Relaxed surfaces of CeIn3 (Pm-3m)

Miller indices refer to the conventional cell with roughly a = 4.7 Å. A slab's termination, or an adsorbate's site, needn't be the most stable one. Unless it was free, the lattice is the bulk crystal's, which may come from another functional.

A (111) slab with O added as an adsorbate (Ce6In18O, net moment 0.5 μB), relaxed in RPBE with the first 16 atoms held:
25
Lattice="6.7567 0 0 0 11.6941 0 0 0 21.0947" pbc="T T F"
In 3.378 0.078 6.491
In 1.759 2.877 6.495
In 4.998 2.877 6.495
In 0 5.925 6.491
In 1.619 8.724 6.495
In 5.137 8.724 6.495
Ce 3.378 5.838 6.586
Ce 0 11.685 6.586
In 1.689 0.972 9.297
In 5.068 0.972 9.297
Ce 0 3.895 9.297
In 3.378 3.895 9.297
In 1.689 6.819 9.297
In 5.068 6.819 9.297
In 0 9.742 9.297
Ce 3.378 9.742 9.297
In 0 1.843 11.957
Ce 0 7.809 12.014
Ce 3.378 2.042 12.137
In 1.666 4.998 12.14
In 5.09 4.998 12.14
In 3.378 7.733 12.132
In 1.604 10.741 12.122
In 5.153 10.741 12.122
O 3.378 3.788 13.198

A (111) slab with O added as an adsorbate (Ce6In18O, net moment 0.5 μB), relaxed in RPBE with the first 16 atoms held:
25
Lattice="6.7567 0 0 0 11.6941 0 0 0 21.0947" pbc="T T F"
In 3.378 0.078 6.491
In 1.759 2.877 6.495
In 4.998 2.877 6.495
In 0 5.925 6.491
In 1.619 8.724 6.495
In 5.137 8.724 6.495
Ce 3.378 5.838 6.586
Ce 0 11.685 6.586
In 1.689 0.972 9.297
In 5.068 0.972 9.297
Ce 0 3.895 9.297
In 3.378 3.895 9.297
In 1.689 6.819 9.297
In 5.068 6.819 9.297
In 0 9.742 9.297
Ce 3.378 9.742 9.297
Ce 3.388 1.932 12.009
In 1.667 10.764 12.032
In 1.749 4.737 12.139
In 4.962 4.893 12.06
In 3.561 7.801 12.13
In 5.167 10.776 12.146
In 6.737 1.814 12.163
Ce 0.137 7.72 12.152
O 1.661 6.855 13.174

A (111) slab with O added as an adsorbate (Ce6In18O, net moment 0.4 μB), relaxed in RPBE with the first 16 atoms held:
25
Lattice="6.7567 0 0 0 11.6941 0 0 0 21.0947" pbc="T T F"
In 3.378 0.078 6.491
In 1.759 2.877 6.495
In 4.998 2.877 6.495
In 0 5.925 6.491
In 1.619 8.724 6.495
In 5.137 8.724 6.495
Ce 3.378 5.838 6.586
Ce 0 11.685 6.586
In 1.689 0.972 9.297
In 5.068 0.972 9.297
Ce 0 3.895 9.297
In 3.378 3.895 9.297
In 1.689 6.819 9.297
In 5.068 6.819 9.297
In 0 9.742 9.297
Ce 3.378 9.742 9.297
In 0 1.851 11.93
Ce 0 7.766 12.001
In 1.746 4.878 12.096
In 5.011 4.878 12.096
In 3.378 7.662 12.134
Ce 3.378 1.834 12.196
In 1.58 10.649 12.217
In 5.177 10.649 12.217
O 3.378 0.103 13.263

A (111) slab with CO added as an adsorbate (CCe6In18O, net moment 0.2 μB), relaxed in RPBE with the first 16 atoms held:
26
Lattice="6.7567 0 0 0 11.6941 0 0 0 21.0947" pbc="T T F"
In 3.378 0.078 6.491
In 1.759 2.877 6.495
In 4.998 2.877 6.495
In 0 5.925 6.491
In 1.619 8.724 6.495
In 5.137 8.724 6.495
Ce 3.378 5.838 6.586
Ce 0 11.685 6.586
In 1.689 0.972 9.297
In 5.068 0.972 9.297
Ce 0 3.895 9.297
In 3.378 3.895 9.297
In 1.689 6.819 9.297
In 5.068 6.819 9.297
In 0 9.742 9.297
Ce 3.378 9.742 9.297
Ce 0.007 7.786 12.013
In 0.006 1.872 12.137
Ce 3.383 1.869 12.068
In 1.768 4.886 12.09
In 4.994 4.893 12.096
In 3.387 7.697 12.098
In 1.607 10.754 12.087
In 5.154 10.752 12.088
C 3.372 0.433 14.139
O 3.368 11.61 15.187
